Relaxed structures from a DFT study of gaseous Ir(MeCp)(C2H4)2; name: bis(ethylene)(methylcyclopentadienyl)iridium

They can include metastable forms and fragments. An ion may have rearranged or come apart. Learned potentials proposed many of the starting structures.

The neutral form of Ir(MeCp)(C2H4)2 (10 C, 15 H and 1 Ir atoms, singlet), relaxed in ωB97X-D3(BJ):
26
pbc="F F F"
Ir 0.082 -0.027 -0.469
C 0.361 1.693 0.935
C 0.384 0.502 1.719
C -0.54 0.152 2.848
C 1.497 -0.289 1.267
C 2.172 0.404 0.222
C 1.441 1.619 -0.017
H -0.348 2.513 1.045
H -0.703 -0.935 2.902
H -1.518 0.639 2.72
H -0.117 0.478 3.812
H 1.776 -1.262 1.673
H 3.068 0.073 -0.3
H 1.704 2.388 -0.743
C -1.624 -1.235 -0.256
C -0.494 -2.048 -0.603
H -2.409 -1.072 -1.002
H -2.004 -1.251 0.773
H -0.435 -2.491 -1.602
H -0.023 -2.666 0.171
C -0.868 0.858 -2.117
C 0.182 -0.015 -2.563
H -0.71 1.942 -2.147
H -1.912 0.57 -2.278
H -0.082 -0.957 -3.054
H 1.118 0.419 -2.935

The cation of Ir(MeCp)(C2H4)2 (10 C, 15 H and 1 Ir atoms, charge +1, doublet), relaxed in ωB97X-D3(BJ):
26
pbc="F F F"
Ir 0.121 0.311 -0.032
C 0.162 -1.623 -1.051
C -0.651 -1.783 0.124
C -2.096 -2.167 0.163
C 0.181 -1.47 1.252
C 1.519 -1.23 0.786
C 1.509 -1.326 -0.632
H -0.167 -1.796 -2.076
H -2.616 -1.86 -0.755
H -2.175 -3.264 0.246
H -2.604 -1.725 1.031
H -0.135 -1.484 2.295
H 2.384 -0.999 1.407
H 2.37 -1.184 -1.285
C -0.466 1.665 1.556
C 0.873 1.929 1.234
H -0.71 1.097 2.459
H -1.262 2.321 1.188
H 1.134 2.79 0.611
H 1.68 1.568 1.878
C -0.493 1.821 -1.466
C 0.811 1.435 -1.794
H -0.676 2.779 -0.972
H -1.341 1.407 -2.024
H 1.667 2.065 -1.537
H 0.982 0.723 -2.607

The anion of Ir(MeCp)(C2H4)2 (10 C, 15 H and 1 Ir atoms, charge -1, doublet), relaxed in ωB97X-D3(BJ):
26
pbc="F F F"
Ir -0.032 -0.034 -0.624
C 0.303 1.609 1.001
C 0.507 0.512 1.892
C -0.398 0.146 3.038
C 1.688 -0.17 1.511
C 2.127 0.398 0.26
C 1.341 1.568 -0.004
H -0.457 2.384 1.114
H -0.698 -0.914 2.985
H -1.317 0.752 3.019
H 0.095 0.305 4.014
H 2.022 -1.125 1.923
H 3.027 0.111 -0.287
H 1.558 2.343 -0.742
C -1.657 -1.316 -0.617
C -0.45 -2.109 -0.435
H -2.198 -1.399 -1.574
H -2.344 -1.195 0.235
H -0.099 -2.748 -1.258
H -0.241 -2.535 0.559
C -0.844 1.076 -2.257
C -0.012 -0.037 -2.688
H -0.457 2.099 -2.376
H -1.933 1.01 -2.389
H -0.5 -0.909 -3.154
H 0.968 0.178 -3.143
